Relaxed structures: Im-3m V(100) on P-4m2 HgCdTe2(001) [zincblende (100)]

5 cells of V(100) on 2 of HgCdTe2(001), with [012] along [110]; the film is strained by −2.1% and −2.1% in the plane and +2.2% along its normal. The learned potential PET-MAD placed the film on the substrate, for up to three pairs of terminations. DFT then relaxed up to 6 Å on each side of the interface, with the rest of the substrate held and the rest of the film rigid, and the same atoms of each slab alone.

The interface (8 Cd, 8 Hg, 16 Te and 40 V atoms), relaxed in r2SCAN+rVV10:
72
Lattice="4.6089 4.6089 0 -4.6089 4.6089 0 0 0 50.4" pbc="T T F"
Hg 0.001 0.001 7.531
Te -0.002 2.632 7.649
Te 0.002 6.585 7.638
Cd -2.3 6.905 9.339
Cd 2.303 6.905 9.342
Te -2.317 4.601 10.973
Te 2.315 4.601 10.974
Hg 0 0 12.621
Hg 0 4.609 12.621
Te 0 2.304 14.267
Te 0 6.913 14.267
Cd -2.305 2.304 15.899
Cd 2.305 2.304 15.899
Te -2.304 4.609 17.53
Te 2.304 4.609 17.53
Hg 0 0 19.176
Hg 0 4.609 19.176
Te 0 2.304 20.822
Te 0 6.913 20.822
Cd -2.305 2.304 22.454
Cd 2.305 2.304 22.454
Te -2.304 4.609 24.085
Te 2.304 4.609 24.085
Hg 0 0 25.731
Hg 0 4.609 25.731
Te -0.228 2.291 27.38
Te 0.313 6.91 27.37
Cd 2.357 2.773 28.267
Cd -1.504 2.573 29.963
Hg 1.622 4.646 30.191
Te -1.194 5.706 30.786
Te 0.114 8.803 30.794
V 1.033 6.684 32.295
V -1.032 1.355 32.447
V 2.538 3.162 32.389
V -0.178 3.806 32.406
V -2.887 5.008 32.695
V -0.953 5.848 33.842
V 1.774 4.92 33.869
V -0.089 8.603 33.87
V 0.845 2.193 33.969
V -1.933 3.093 33.956
V -0.986 1.239 35.43
V 2.742 3.107 35.365
V -0.063 4.019 35.407
V -2.825 4.945 35.416
V 0.842 6.758 35.352
V 1.795 4.945 36.931
V -0.96 5.872 36.925
V -0.056 8.619 36.931
V 0.87 2.174 36.966
V -1.894 3.097 36.951
V -0.967 1.256 38.441
V 2.72 3.1 38.441
V -0.046 4.022 38.441
V -2.811 4.944 38.441
V 0.876 6.787 38.441
V 0.875 2.176 39.995
V -1.89 3.098 39.995
V 1.797 4.941 39.995
V -0.968 5.863 39.995
V -0.047 8.629 39.995
V -0.969 1.251 41.514
V 2.718 3.094 41.514
V -0.047 4.016 41.514
V -2.812 4.938 41.514
V 0.875 6.781 41.514
V 0.871 2.167 42.901
V -1.894 3.089 42.901
V 1.793 4.933 42.901
V -0.972 5.854 42.901
V -0.05 8.62 42.901

The slab of P-4m2 HgCdTe2(001) [zincblende (100)] alone (8 Cd, 8 Hg and 16 Te atoms), relaxed in r2SCAN+rVV10:
32
Lattice="4.6089 4.6089 0 -4.6089 4.6089 0 0 0 38.4" pbc="T T F"
Hg 0.001 0.001 7.562
Te -0.002 2.632 7.68
Te 0.002 6.585 7.669
Cd -2.3 6.905 9.37
Cd 2.303 6.905 9.373
Te -2.317 4.601 11.004
Te 2.315 4.601 11.005
Hg 0 0 12.652
Hg 0 4.609 12.652
Te 0 2.304 14.298
Te 0 6.913 14.298
Cd -2.305 2.304 15.93
Cd 2.305 2.304 15.93
Te -2.304 4.609 17.561
Te 2.304 4.609 17.561
Hg 0 0 19.207
Hg 0 4.609 19.207
Te 0 2.304 20.853
Te 0 6.913 20.853
Cd -2.305 2.304 22.485
Cd 2.305 2.304 22.485
Te -2.304 4.609 24.116
Te 2.304 4.609 24.116
Hg 0 0 25.762
Hg 0 4.609 25.762
Te -0.004 2.316 27.403
Te -0.002 6.902 27.404
Cd -2.308 6.908 29.035
Cd 2.302 6.906 29.038
Te -2.639 4.604 30.731
Te 2.629 4.602 30.737
Hg -0.005 4.597 30.838

The strained slab of Im-3m V(100) alone (40 V atoms), relaxed in r2SCAN+rVV10:
40
Lattice="4.6089 4.6089 0 -4.6089 4.6089 0 0 0 24" pbc="T T F"
V -0.991 1.235 6.835
V 2.696 3.079 6.835
V -0.07 4 6.835
V -2.835 4.922 6.835
V 0.852 6.766 6.835
V 0.854 2.161 8.182
V -1.911 3.083 8.182
V 1.776 4.926 8.182
V -0.989 5.848 8.182
V -0.067 8.613 8.182
V -0.988 1.242 9.69
V 2.699 3.085 9.69
V -0.066 4.007 9.69
V -2.831 4.929 9.69
V 0.856 6.772 9.69
V 0.857 2.165 11.248
V -1.908 3.087 11.248
V 1.779 4.931 11.248
V -0.987 5.853 11.248
V -0.065 8.618 11.248
V -0.986 1.244 12.739
V 2.701 3.088 12.739
V -0.064 4.01 12.739
V -2.83 4.932 12.739
V 0.857 6.775 12.739
V 0.856 2.164 14.293
V -1.909 3.086 14.293
V 1.778 4.929 14.293
V -0.987 5.851 14.293
V -0.065 8.617 14.293
V -0.988 1.239 15.812
V 2.7 3.082 15.812
V -0.066 4.004 15.812
V -2.831 4.926 15.812
V 0.856 6.769 15.812
V 0.853 2.155 17.198
V -1.913 3.077 17.198
V 1.774 4.92 17.198
V -0.991 5.842 17.198
V -0.069 8.608 17.198
